Relaxed point defects in Ga3NO3 (Imm2)

Each is one defect in a periodic cell, named by the atoms that it adds and removes. Nearby atoms may have rearranged, and its site needn't be the most stable one. Unless it was free, the lattice is the bulk crystal's, which may come from another functional.

One O vacancy (Ga36N12O35, charge +2), loosely relaxed in r2SCAN+rVV10:
83
Lattice="-5.8398 0 8.2741 -5.8398 0 -8.2741 -2.9199 -8.8486 -4.137" pbc="T T T"
Ga -7.382 -5.897 -10.361
N -8.775 -7.263 -10.257
Ga -8.794 -7.365 -8.344
O -7.371 -5.931 -8.265
Ga -8.748 -4.465 -8.307
O -7.308 -3.006 -8.231
Ga -5.846 -5.894 -7.111
Ga -5.828 0 -7.099
O -8.744 -7.511 -6.278
O -8.749 -4.316 -6.294
Ga -7.203 -2.988 -6.201
Ga -4.461 -2.952 -6.224
N -11.69 -7.471 -6.115
N -5.872 -7.496 -6.064
N -5.822 -4.343 -6.085
N -5.854 -1.585 -6.119
Ga -8.75 -5.909 -5.208
Ga -11.705 -7.364 -4.205
Ga -5.656 -7.252 -4.206
Ga -5.829 -4.384 -4.171
O -10.288 -2.939 -4.153
Ga -5.874 -1.485 -4.206
O -10.283 -5.906 -4.1
O -7.202 -5.935 -4.092
O -4.388 -5.843 -4.093
O -7.238 -2.95 -4.137
O -4.451 -2.918 -4.128
O -7.245 0 -4.105
O -4.466 0.001 -4.131
Ga -8.766 -2.952 -2.976
Ga -2.926 -2.954 -2.975
O -11.675 -7.271 -2.17
O -5.865 -7.295 -2.23
O -11.672 -4.54 -2.174
O -5.829 -4.533 -2.157
Ga -4.286 0.001 -2.235
Ga -10.151 -5.878 -2.09
Ga -7.376 -5.891 -2.093
Ga -4.283 -5.859 -2.063
O -5.824 -1.338 -2.142
Ga -10.142 0 -2.086
Ga -7.4 0 -2.097
Ga -1.53 0 -2.087
N -8.768 -7.264 -1.969
N -8.757 -4.529 -1.977
N -8.769 -1.378 -1.979
N -2.901 -4.504 -1.947
N -2.952 -1.352 -1.928
Ga -11.63 -2.974 -1.102
Ga -5.83 -2.94 -1.072
Ga -8.748 -4.432 -0.062
Ga -2.736 -1.597 -0.069
Ga -8.785 -1.485 -0.068
Ga -8.759 -7.355 -0.031
O -10.158 -5.916 0.004
O -7.368 -5.91 -0.015
O -4.318 -5.899 0
O -10.137 -2.964 0.044
O -7.363 -2.943 0.037
O -4.282 -2.913 0.044
O -10.162 0 -0.004
O -7.393 0 -0.004
O -1.561 0 0.009
Ga -5.846 -5.896 1.162
Ga -6.167 0 1.372
O -2.944 -1.555 1.907
O -8.779 -7.48 1.99
O -8.752 -4.309 1.963
Ga -7.231 -2.97 2.046
Ga -4.455 -2.958 2.043
O -8.755 -1.577 1.966
N -5.837 -4.318 2.16
N -5.847 -1.584 2.168
Ga -8.711 -5.874 3.035
Ga -8.782 0 3.039
Ga -2.94 0 3.042
Ga -5.828 -4.417 4.075
O -7.238 -2.933 4.141
Ga -5.839 -1.493 4.106
O -7.218 -5.884 4.181
O -7.251 0 4.181
O -4.47 0 4.17
O -5.859 -1.369 6.126

One O vacancy (Ga36N12O35, charge +1, atomic moments summing to 0.5 μB), loosely relaxed in r2SCAN+rVV10:
83
Lattice="-5.8398 0 8.2741 -5.8398 0 -8.2741 -2.9199 -8.8486 -4.137" pbc="T T T"
Ga -7.381 -5.898 -10.361
N -8.769 -7.268 -10.249
Ga -8.776 -7.367 -8.334
O -7.372 -5.914 -8.267
O -7.345 -2.971 -8.231
Ga -5.846 -5.897 -7.111
Ga -5.829 0 -7.102
O -8.75 -7.498 -6.288
O -8.755 -4.315 -6.294
Ga -7.212 -2.971 -6.209
Ga -4.461 -2.951 -6.224
N -11.688 -7.47 -6.11
N -5.865 -7.489 -6.074
N -5.831 -4.335 -6.095
N -5.849 -1.581 -6.111
Ga -8.756 -5.905 -5.212
Ga -11.686 -7.373 -4.194
Ga -5.745 -7.312 -4.187
Ga -5.837 -4.4 -4.178
Ga -5.856 -1.482 -4.197
O -10.289 -5.897 -4.101
O -7.216 -5.914 -4.093
O -4.426 -5.878 -4.094
O -10.293 -2.942 -4.145
O -7.235 -2.949 -4.136
O -4.451 -2.935 -4.13
O -7.235 0 -4.101
O -4.446 0 -4.117
Ga -8.767 -2.952 -2.976
Ga -2.925 -2.951 -2.975
O -11.682 -7.264 -2.166
O -5.851 -7.28 -2.193
O -11.68 -4.532 -2.166
O -5.835 -4.533 -2.157
O -5.83 -1.35 -2.151
Ga -4.294 0 -2.18
Ga -10.148 -5.897 -2.093
Ga -7.388 -5.894 -2.087
Ga -4.292 -5.877 -2.071
Ga -10.142 0 -2.083
Ga -7.397 0 -2.088
Ga -1.535 0 -2.08
N -8.762 -7.274 -1.979
N -8.768 -4.527 -1.973
N -2.911 -4.513 -1.958
N -8.768 -1.378 -1.974
N -2.945 -1.36 -1.937
Ga -11.655 -2.958 -1.091
Ga -5.836 -2.944 -1.075
Ga -8.759 -7.369 -0.054
Ga -8.759 -4.435 -0.055
Ga -8.767 -1.475 -0.058
Ga -2.825 -1.537 -0.05
O -10.158 -5.917 0.003
O -7.373 -5.906 -0.007
O -4.315 -5.9 0.002
Ga -2.917 -4.449 -0.041
O -10.146 -2.958 0.043
O -7.369 -2.952 0.036
O -4.296 -2.935 0.043
O -10.158 0 -0.002
O -7.384 0 -0.008
O -1.55 0 0.01
Ga -5.847 -5.897 1.162
Ga -5.878 0 1.169
O -2.931 -1.568 1.944
O -8.775 -7.483 1.984
O -8.76 -4.317 1.971
Ga -7.228 -2.951 2.044
Ga -4.468 -2.955 2.049
O -8.762 -1.585 1.971
N -5.848 -4.321 2.164
N -5.842 -1.574 2.158
Ga -8.736 -5.89 3.046
Ga -8.747 0 3.033
Ga -2.93 0 3.053
Ga -5.839 -4.413 4.082
O -7.238 -2.931 4.14
Ga -5.839 -1.479 4.083
O -7.226 -5.891 4.181
O -7.241 0 4.193
O -4.459 0 4.178
O -5.855 -1.365 6.121

One N vacancy (Ga36N11O36, charge +3), loosely relaxed in r2SCAN+rVV10:
83
Lattice="-5.8398 0 8.2741 -5.8398 0 -8.2741 -2.9199 -8.8486 -4.137" pbc="T T T"
O -10.083 -8.763 -8.279
O -7.434 -8.772 -8.271
O -7.404 -5.968 -8.339
O -7.363 -2.968 -8.254
Ga -8.758 -7.325 -8.041
Ga -5.835 -0.373 -7.399
Ga -5.811 -5.917 -7.116
Ga -13.04 -8.839 -6.28
O -8.76 -4.346 -6.313
O -8.755 -7.468 -6.166
Ga -7.243 -2.971 -6.212
Ga -4.432 -2.981 -6.209
N -11.668 -7.469 -6.116
N -5.843 -7.488 -6.114
N -5.846 -4.329 -6.124
N -5.838 -1.583 -6.086
Ga -8.763 -5.86 -5.139
O -13.075 -8.83 -4.161
Ga -11.674 -7.365 -4.201
Ga -5.84 -7.368 -4.2
Ga -5.867 -4.399 -4.208
O -10.281 -2.95 -4.161
O -7.231 -2.921 -4.155
Ga -5.847 -1.468 -4.167
O -10.315 -8.839 -4.113
O -10.314 -5.894 -4.064
O -7.204 -5.887 -4.068
O -4.463 -2.951 -4.134
O -4.424 -5.918 -4.041
Ga -2.911 -2.98 -3.013
Ga -8.765 -2.941 -2.986
O -5.712 -7.246 -2.159
O -11.639 -4.485 -2.164
O -5.878 -4.462 -2.156
O -5.839 -1.329 -2.157
O -11.801 -7.248 -2.148
Ga -10.11 -5.887 -2.081
Ga -7.411 -5.88 -2.081
Ga -13.051 -5.735 -2.056
Ga -4.468 -5.721 -2.056
Ga -1.546 -0.011 -2.14
N -8.757 -7.278 -1.985
N -2.915 -4.637 -1.974
N -8.764 -4.504 -1.973
N -8.756 -1.368 -1.981
N -2.918 -1.414 -1.986
Ga -7.387 -0.006 -2.039
Ga -4.287 -0.025 -2.044
Ga -11.647 -2.92 -1.097
Ga -5.87 -2.893 -1.058
Ga -8.755 -7.369 -0.067
O -4.268 -5.973 -0.075
Ga -8.76 -4.428 -0.058
Ga -8.734 -1.478 -0.059
Ga -2.944 -1.489 -0.062
O -7.354 -8.846 0.01
O -10.161 -5.9 -0.022
O -7.357 -5.902 -0.031
Ga -2.918 -4.42 -0.037
O -4.304 -2.983 0.016
O -7.383 -2.944 0.049
O -4.282 -0.005 0.017
O -1.522 -0.004 -0.031
O -10.152 -2.919 0.055
Ga -5.863 -5.913 1.148
Ga -5.84 -0.009 1.16
O -8.756 -7.483 1.959
O -8.757 -4.331 1.975
Ga -7.22 -2.957 2.046
Ga -4.469 -2.948 2.044
O -8.781 -1.584 1.983
O -2.898 -1.591 1.961
N -5.835 -4.342 2.138
N -5.843 -1.586 2.148
Ga -2.899 -0.005 3.045
Ga -8.753 -5.913 3.051
Ga -8.771 -0.008 3.052
Ga -5.813 -4.408 4.048
O -7.221 -2.98 4.134
Ga -5.829 -1.483 4.061
O -7.255 -5.93 4.237
O -7.234 -0.004 4.154
O -5.833 -1.348 6.103

One N vacancy (Ga36N11O36, charge +1), loosely relaxed in r2SCAN+rVV10:
83
Lattice="-5.8398 0 8.2741 -5.8398 0 -8.2741 -2.9199 -8.8486 -4.137" pbc="T T T"
Ga -8.754 -8.729 -11.165
Ga -7.307 -5.851 -10.346
O -10.131 -8.824 -8.26
O -7.384 -8.832 -8.255
Ga -8.753 -7.387 -8.341
O -7.381 -5.946 -8.326
O -7.377 -2.97 -8.244
Ga -5.826 -5.905 -7.121
O -8.758 -7.48 -6.306
O -8.762 -4.338 -6.316
Ga -13.063 -8.842 -6.224
Ga -10.302 -8.841 -6.221
Ga -7.219 -2.931 -6.228
Ga -4.459 -2.932 -6.229
N -11.679 -7.471 -6.115
N -5.836 -7.479 -6.117
N -5.844 -4.313 -6.125
N -5.838 -1.54 -6.099
Ga -8.76 -5.906 -5.217
Ga -11.675 -7.382 -4.2
Ga -5.837 -7.387 -4.201
Ga -5.85 -4.418 -4.207
Ga -5.841 -1.5 -4.18
O -13.074 -8.816 -4.116
O -10.291 -8.841 -4.135
O -4.442 -8.83 -4.12
O -10.294 -5.901 -4.09
O -7.221 -5.903 -4.096
O -4.433 -5.916 -4.069
O -10.286 -2.953 -4.148
O -4.446 -2.964 -4.136
O -7.234 -2.949 -4.143
Ga -2.912 -2.973 -2.987
Ga -8.764 -2.94 -2.977
O -5.784 -7.26 -2.155
O -11.672 -4.514 -2.158
O -5.845 -4.52 -2.163
O -5.839 -1.359 -2.166
O -11.731 -7.256 -2.149
Ga -10.127 -5.89 -2.087
Ga -7.398 -5.892 -2.094
Ga -4.368 -5.852 -2.074
Ga -4.298 -0.004 -2.084
Ga -1.531 -0.005 -2.084
N -8.761 -7.278 -1.979
N -2.919 -4.604 -1.978
N -8.761 -4.514 -1.976
N -8.762 -1.364 -1.97
N -2.914 -1.395 -1.973
Ga -11.668 -2.922 -1.072
Ga -5.849 -2.934 -1.077
Ga -8.758 -7.371 -0.061
O -4.293 -5.955 -0.058
Ga -8.758 -4.426 -0.057
Ga -2.912 -1.467 -0.053
O -10.152 -5.899 -0.014
O -7.364 -5.9 -0.019
Ga -2.919 -4.438 -0.044
O -4.303 -2.975 0.024
O -10.143 -2.941 0.044
O -7.373 -2.946 0.04
Ga -8.764 -1.458 -0.048
O -4.303 -0.003 -0.001
Ga -5.847 -5.914 1.145
Ga -5.839 -0.008 1.157
O -8.757 -7.477 1.967
O -8.758 -4.323 1.974
Ga -7.218 -2.957 2.045
Ga -4.464 -2.958 2.043
O -8.756 -1.586 1.981
O -2.922 -1.594 1.97
N -5.838 -4.342 2.149
N -5.839 -1.584 2.158
Ga -8.753 -5.902 3.048
Ga -8.75 -0.01 3.055
Ga -2.924 -0.015 3.051
Ga -5.823 -4.416 4.069
O -7.226 -2.969 4.137
Ga -5.835 -1.484 4.076
O -7.242 -5.916 4.211
O -7.228 -0.005 4.172
O -4.447 -0.001 4.168
O -5.836 -1.36 6.107

One N vacancy (Ga36N11O36, charge +2, atomic moments summing to 0.6 μB), loosely relaxed in r2SCAN+rVV10:
83
Lattice="-5.8398 0 8.2741 -5.8398 0 -8.2741 -2.9199 -8.8486 -4.137" pbc="T T T"
O -10.107 -8.793 -8.267
O -7.411 -8.799 -8.262
O -7.396 -5.962 -8.334
Ga -8.759 -7.355 -8.159
O -7.375 -2.974 -8.249
Ga -5.836 -0.071 -7.18
Ga -5.817 -5.911 -7.12
O -8.761 -4.344 -6.315
Ga -13.058 -8.843 -6.246
O -8.757 -7.477 -6.232
Ga -4.444 -2.955 -6.225
Ga -7.233 -2.95 -6.226
N -11.675 -7.473 -6.117
N -5.842 -7.485 -6.118
N -5.845 -4.32 -6.128
N -5.838 -1.566 -6.096
Ga -8.762 -5.883 -5.176
Ga -11.676 -7.376 -4.201
Ga -5.835 -7.38 -4.203
Ga -5.858 -4.41 -4.211
O -10.283 -2.952 -4.156
O -7.231 -2.938 -4.152
Ga -5.844 -1.487 -4.177
O -13.074 -8.827 -4.14
O -10.303 -8.842 -4.125
O -4.443 -8.846 -4.148
O -10.304 -5.897 -4.077
O -7.211 -5.897 -4.085
O -4.428 -5.917 -4.059
O -4.453 -2.959 -4.138
Ga -2.91 -2.977 -3.003
Ga -8.764 -2.942 -2.984
O -5.75 -7.253 -2.158
O -11.657 -4.495 -2.157
O -5.857 -4.495 -2.161
O -5.84 -1.346 -2.163
O -11.765 -7.249 -2.149
Ga -10.118 -5.888 -2.085
Ga -7.403 -5.888 -2.09
Ga -13.094 -5.785 -2.064
Ga -4.418 -5.788 -2.069
Ga -7.389 -0.005 -2.06
Ga -4.292 -0.021 -2.062
Ga -1.538 -0.009 -2.113
N -8.759 -7.279 -1.983
N -2.917 -4.621 -1.976
N -8.759 -4.511 -1.977
N -8.762 -1.369 -1.976
N -2.915 -1.407 -1.98
Ga -11.658 -2.908 -1.074
Ga -5.859 -2.916 -1.069
Ga -8.756 -7.37 -0.064
O -4.28 -5.968 -0.068
Ga -8.757 -4.427 -0.059
Ga -8.754 -1.469 -0.053
Ga -2.923 -1.48 -0.057
O -7.36 -8.847 0.023
O -10.155 -5.9 -0.019
O -7.359 -5.902 -0.028
Ga -2.921 -4.428 -0.041
O -4.303 -2.979 0.019
O -10.142 -2.936 0.048
O -7.377 -2.944 0.043
O -4.292 -0.005 0.006
Ga -5.857 -5.916 1.147
Ga -5.839 -0.009 1.157
O -8.758 -7.479 1.963
O -8.757 -4.327 1.974
Ga -7.218 -2.957 2.045
Ga -4.466 -2.953 2.043
O -8.767 -1.584 1.983
O -2.911 -1.592 1.967
N -5.835 -4.343 2.142
N -5.84 -1.585 2.154
Ga -8.751 -5.906 3.049
Ga -2.914 -0.009 3.049
Ga -8.762 -0.007 3.053
Ga -5.817 -4.411 4.058
O -7.223 -2.975 4.134
Ga -5.832 -1.483 4.069
O -7.245 -5.921 4.224
O -7.232 -0.003 4.162
O -5.837 -1.355 6.1

One Ga vacancy (Ga35N12O36, charge -3), loosely relaxed in r2SCAN+rVV10:
83
Lattice="-5.8398 0 8.2741 -5.8398 0 -8.2741 -2.9199 -8.8486 -4.137" pbc="T T T"
Ga -8.769 -8.841 -11.24
Ga -7.384 -5.898 -10.334
N -8.764 -7.279 -10.216
Ga -8.768 -7.379 -8.288
O -7.369 -5.897 -8.287
O -7.347 -2.875 -8.282
Ga -5.887 -5.898 -7.099
O -8.761 -7.701 -6.433
O -8.761 -4.094 -6.433
Ga -13.046 -8.847 -6.221
Ga -10.273 -8.831 -6.239
Ga -7.249 -8.824 -6.24
Ga -4.475 -8.841 -6.224
Ga -7.249 -2.97 -6.24
Ga -4.474 -2.954 -6.225
N -11.696 -7.484 -6.109
N -5.824 -7.478 -6.13
N -5.824 -4.317 -6.13
N -5.854 -1.585 -6.123
O -4.445 -8.817 -4.153
Ga -11.637 -7.342 -4.191
Ga -5.884 -7.334 -4.209
Ga -11.637 -4.453 -4.19
Ga -5.885 -4.461 -4.209
O -4.445 -2.978 -4.153
Ga -5.853 -1.503 -4.197
O -7.232 -8.842 -4.148
O -4.403 -5.898 -4.087
O -7.232 -2.953 -4.147
O -10.299 -2.924 -4.126
O -7.263 -0.056 -4.136
O -4.427 -0.072 -4.144
O -10.459 -5.898 -3.969
O -7.071 -5.898 -3.986
Ga -8.752 -8.825 -2.995
Ga -8.752 -2.971 -2.996
Ga -2.93 -2.954 -2.966
O -5.85 -1.455 -2.19
O -11.709 -7.296 -2.11
O -5.814 -7.27 -2.12
Ga -10.132 -5.898 -2.128
Ga -7.386 -5.898 -2.138
Ga -4.304 -5.898 -2.067
O -11.71 -4.499 -2.11
O -5.814 -4.525 -2.12
N -8.759 -7.28 -1.951
N -8.759 -4.515 -1.951
N -8.749 -1.379 -1.983
N -2.934 -1.362 -1.986
N -2.924 -4.516 -1.941
Ga -5.852 -8.832 -1.087
Ga -5.852 -2.964 -1.087
Ga -11.672 -2.927 -1.083
Ga -8.757 -7.35 -0.05
Ga -8.757 -4.445 -0.05
Ga -8.748 -1.466 -0.066
Ga -2.933 -1.444 -0.06
O -7.379 -8.844 0.048
O -10.157 -5.898 0.01
O -7.36 -5.898 0.02
O -4.324 -5.898 -0.007
Ga -2.928 -4.417 -0.013
O -7.379 -2.951 0.048
O -10.138 -2.934 0.037
O -4.344 -2.89 0.001
O -10.148 0 0.006
O -7.378 -0.022 0.012
Ga -5.797 -5.897 1.193
O -2.93 -1.492 1.948
O -8.759 -7.477 1.97
O -8.759 -4.319 1.97
Ga -4.432 -2.965 2.033
O -8.753 -1.603 1.974
Ga -7.207 -2.948 2.052
N -5.856 -4.311 2.165
N -5.829 -1.569 2.154
Ga -8.759 -5.898 3.056
Ga -8.752 -0.019 3.054
O -7.228 -2.947 4.143
Ga -5.829 -1.481 4.071
O -7.278 -5.898 4.198
O -7.218 -0.013 4.175
O -5.833 -1.342 6.112

One interstitial O atom (Ga36N12O37, charge -2), loosely relaxed in r2SCAN+rVV10:
85
Lattice="-5.8398 0 8.2741 -5.8398 0 -8.2741 -2.9199 -8.8486 -4.137" pbc="T T T"
Ga -8.787 -8.787 -11.262
N -8.803 -7.208 -10.257
Ga -7.433 -5.779 -10.325
O -7.284 -8.77 -8.371
O -10.143 -8.803 -8.26
Ga -8.733 -7.33 -8.349
O -7.44 -5.802 -8.221
O -7.394 -2.905 -8.228
Ga -5.861 -5.869 -7.139
Ga -7.179 -8.834 -6.306
O -8.719 -7.461 -6.317
O -8.795 -4.28 -6.278
Ga -4.475 -2.988 -6.262
Ga -4.449 -8.809 -6.249
Ga -7.243 -2.926 -6.219
N -5.856 -1.558 -6.19
N -5.825 -7.437 -6.139
N -5.878 -4.312 -6.109
N -11.583 -7.516 -6.012
Ga -8.773 -5.886 -5.218
Ga -5.747 -1.421 -4.335
O -13.155 -8.809 -4.163
O -4.445 -8.8 -4.163
Ga -5.851 -7.342 -4.213
Ga -5.865 -4.358 -4.168
O -4.426 -2.994 -4.206
O -7.264 -2.922 -4.175
O -7.139 -8.777 -4.119
Ga -11.773 -7.343 -4.095
O -10.292 -5.89 -4.071
O -7.24 -5.862 -4.102
O -4.484 -5.879 -4.082
O -10.27 -2.926 -4.114
O -10.837 -8.682 -3.122
Ga -8.746 -2.945 -2.951
Ga -2.955 -2.911 -3.001
O -5.662 -1.389 -2.503
O -11.698 -4.399 -2.156
O -5.843 -7.218 -2.15
Ga -10.148 -5.896 -2.059
Ga -7.38 -5.868 -2.073
Ga -4.355 -5.836 -2.059
O -5.879 -4.443 -2.14
Ga -7.283 -0.08 -2.102
N -8.73 -7.272 -1.991
O -11.792 -6.926 -1.951
N -8.778 -4.529 -1.962
N -2.979 -4.461 -1.953
N -2.885 -1.347 -1.987
Ga -10.097 -0.011 -2.029
N -8.729 -1.388 -1.911
Ga -11.572 -8.782 -1.306
Ga -5.842 -8.808 -1.089
Ga -11.673 -2.877 -1.051
Ga -5.909 -2.661 -1.021
O -6.537 -0.888 -0.466
Ga -8.735 -7.376 -0.072
Ga -2.928 -1.411 -0.059
O -10.133 -8.82 0.013
O -10.131 -5.889 0.029
O -7.343 -5.946 0.029
O -4.331 -5.872 0.024
Ga -8.77 -4.45 -0.035
Ga -2.983 -4.369 -0.035
O -10.147 -2.951 0.038
Ga -8.57 -1.437 0.043
O -7.335 -8.841 0.078
O -7.415 -3.113 0.123
O -4.321 -2.887 0.06
Ga -5.897 -0.043 1.117
Ga -5.831 -5.927 1.219
O -8.731 -7.48 1.98
O -8.784 -4.403 1.994
O -2.922 -1.543 1.983
Ga -7.242 -2.998 2.108
Ga -4.485 -2.924 2.069
O -8.812 -1.782 2.083
N -5.832 -4.344 2.217
N -5.851 -1.587 2.217
Ga -8.795 -5.92 3.076
Ga -5.819 -4.385 4.131
Ga -5.847 -1.469 4.106
O -7.261 -5.866 4.194
O -7.229 -2.952 4.174
O -5.828 -1.325 6.113

One interstitial N atom (Ga36N13O36, charge +1), loosely relaxed in r2SCAN+rVV10:
85
Lattice="-5.8398 0 8.2741 -5.8398 0 -8.2741 -2.9199 -8.8486 -4.137" pbc="T T T"
Ga -8.804 -8.841 -11.261
Ga -7.379 -5.899 -10.355
N -8.75 -7.265 -10.269
Ga -8.807 -7.368 -8.355
O -10.231 -8.837 -8.295
O -7.398 -8.843 -8.262
O -7.372 -5.895 -8.302
O -7.405 -2.937 -8.242
Ga -5.851 -5.902 -7.146
Ga -7.25 -8.828 -6.269
O -8.795 -7.475 -6.328
O -8.769 -4.313 -6.309
N -5.856 -4.326 -6.152
Ga -7.243 -2.94 -6.241
Ga -4.486 -2.933 -6.224
N -11.73 -7.494 -6.124
N -5.865 -7.457 -6.124
N -5.87 -1.573 -6.134
Ga -8.756 -5.904 -5.232
Ga -11.7 -7.388 -4.215
Ga -5.857 -7.349 -4.208
Ga -5.855 -4.408 -4.238
O -7.254 -2.97 -4.16
O -4.476 -2.938 -4.166
Ga -5.889 -1.467 -4.225
O -4.5 -8.836 -4.144
O -10.306 -5.9 -4.122
O -7.251 -5.899 -4.052
O -4.463 -5.858 -4.114
O -10.322 -2.952 -4.144
Ga -8.784 -2.996 -3.014
Ga -2.951 -2.936 -3
N -9.108 -7.511 -2.387
O -11.69 -7.269 -2.187
O -5.749 -7.167 -2.194
O -11.677 -4.52 -2.16
O -5.797 -4.458 -2.176
O -5.883 -1.346 -2.199
Ga -7.47 -0.035 -2.181
Ga -4.249 -5.87 -2.127
Ga -10.2 -5.847 -2.115
Ga -1.586 0.001 -2.087
Ga -7.207 -5.731 -1.97
N -8.743 -4.596 -1.969
N -2.902 -4.502 -1.986
N -8.822 -1.442 -2.005
N -2.961 -1.363 -2.006
Ga -10.179 -0.051 -2.021
N -8.015 -7.584 -1.768
Ga -6.01 -8.792 -1.159
Ga -11.69 -8.844 -1.094
Ga -11.725 -2.938 -1.085
Ga -5.848 -2.905 -1.106
O -10.1 -5.959 -0.056
Ga -2.933 -4.426 -0.065
Ga -8.82 -1.5 -0.087
Ga -2.942 -1.466 -0.082
O -7.467 -0.084 -0.149
O -4.348 -0.013 -0.064
O -10.119 -8.767 0.012
O -4.317 -5.878 -0.015
Ga -8.783 -4.405 -0.046
O -10.178 -2.979 0.024
O -7.384 -2.944 0.023
O -4.337 -2.93 0.027
O -10.183 -0.019 -0.001
O -7.357 -5.824 0.079
Ga -8.685 -7.283 0.191
Ga -5.94 -0.331 0.859
Ga -5.796 -5.903 1.196
O -8.784 -4.307 1.972
O -8.769 -1.58 1.961
O -2.974 -1.565 1.956
O -8.788 -7.466 2.084
Ga -7.242 -2.98 2.054
Ga -4.47 -2.968 2.052
N -5.846 -4.332 2.169
N -5.867 -1.611 2.157
Ga -8.757 -5.853 3.097
Ga -5.861 -4.404 4.076
O -7.252 -2.932 4.125
Ga -5.875 -1.461 4.077
O -7.223 -5.882 4.185
O -4.509 -0.004 4.288
O -5.9 -1.362 6.123

One interstitial N atom (Ga36N13O36, charge +3), loosely relaxed in r2SCAN+rVV10:
85
Lattice="-5.8398 0 8.2741 -5.8398 0 -8.2741 -2.9199 -8.8486 -4.137" pbc="T T T"
N -9.444 -8.177 -10.395
N -8.626 -7.389 -10.39
O -7.394 -5.944 -8.32
O -7.337 -2.945 -8.256
O -10.103 -8.771 -8.198
O -7.444 -8.763 -8.246
Ga -8.746 -7.285 -7.982
Ga -5.8 -0.788 -7.692
Ga -5.818 -5.918 -7.104
Ga -13.024 -8.838 -6.276
O -8.758 -4.327 -6.31
Ga -7.241 -2.988 -6.184
Ga -4.424 -3.02 -6.166
N -11.668 -7.459 -6.1
O -8.752 -7.453 -6.128
N -5.851 -7.48 -6.095
N -5.851 -4.352 -6.106
N -5.82 -1.642 -6.094
Ga -8.768 -5.838 -5.126
Ga -11.681 -7.36 -4.186
Ga -5.851 -7.351 -4.182
Ga -5.878 -4.394 -4.197
O -10.286 -2.945 -4.151
Ga -5.846 -1.456 -4.166
O -10.308 -8.834 -4.108
O -7.199 -8.84 -4.104
O -10.313 -5.883 -4.064
O -7.22 -5.864 -4.053
O -7.232 -2.915 -4.145
O -4.472 -2.948 -4.12
O -4.441 -5.91 -4.012
Ga -8.762 -8.841 -2.963
Ga -2.916 -2.964 -3.004
Ga -8.765 -2.936 -2.976
O -11.643 -4.515 -2.185
O -11.758 -7.239 -2.146
O -5.806 -7.187 -2.135
Ga -10.122 -5.904 -2.074
Ga -7.427 -5.882 -2.064
Ga -13.083 -5.74 -2.061
O -5.906 -4.423 -2.137
O -5.84 -1.317 -2.136
Ga -1.57 -0.011 -2.146
N -8.769 -7.274 -1.965
Ga -4.49 -5.644 -2.021
N -2.916 -4.582 -1.965
N -8.785 -4.5 -1.955
N -8.747 -1.374 -1.976
N -2.939 -1.405 -1.997
Ga -7.391 -0.006 -2.027
Ga -4.288 -0.022 -2.034
Ga -11.651 -2.984 -1.153
Ga -5.827 -8.836 -1.076
Ga -5.873 -2.867 -1.037
O -4.275 -5.958 -0.056
Ga -8.717 -1.475 -0.055
Ga -2.958 -1.482 -0.073
O -1.513 -0.073 -0.108
O -7.367 -8.844 0.025
Ga -8.767 -7.364 -0.048
O -10.167 -5.887 -0.007
O -7.37 -5.891 -0.01
Ga -8.763 -4.433 -0.04
Ga -2.906 -4.403 -0.036
O -4.302 -2.967 0.032
O -10.131 -0.016 -0.046
O -10.203 -2.874 0.055
O -7.393 -2.941 0.065
Ga -5.87 -5.902 1.164
O -8.763 -7.487 1.968
O -8.765 -4.331 1.985
O -8.781 -1.589 1.996
O -2.888 -1.572 1.968
N -5.832 -4.323 2.136
Ga -7.218 -2.943 2.061
Ga -4.464 -2.927 2.055
N -5.841 -1.572 2.153
Ga -8.77 -5.924 3.07
Ga -8.789 -0.001 3.053
Ga -5.819 -4.412 4.037
O -7.219 -2.97 4.144
Ga -5.834 -1.477 4.064
O -7.254 -5.914 4.227
O -7.244 -0.004 4.161
O -5.832 -1.361 6.13
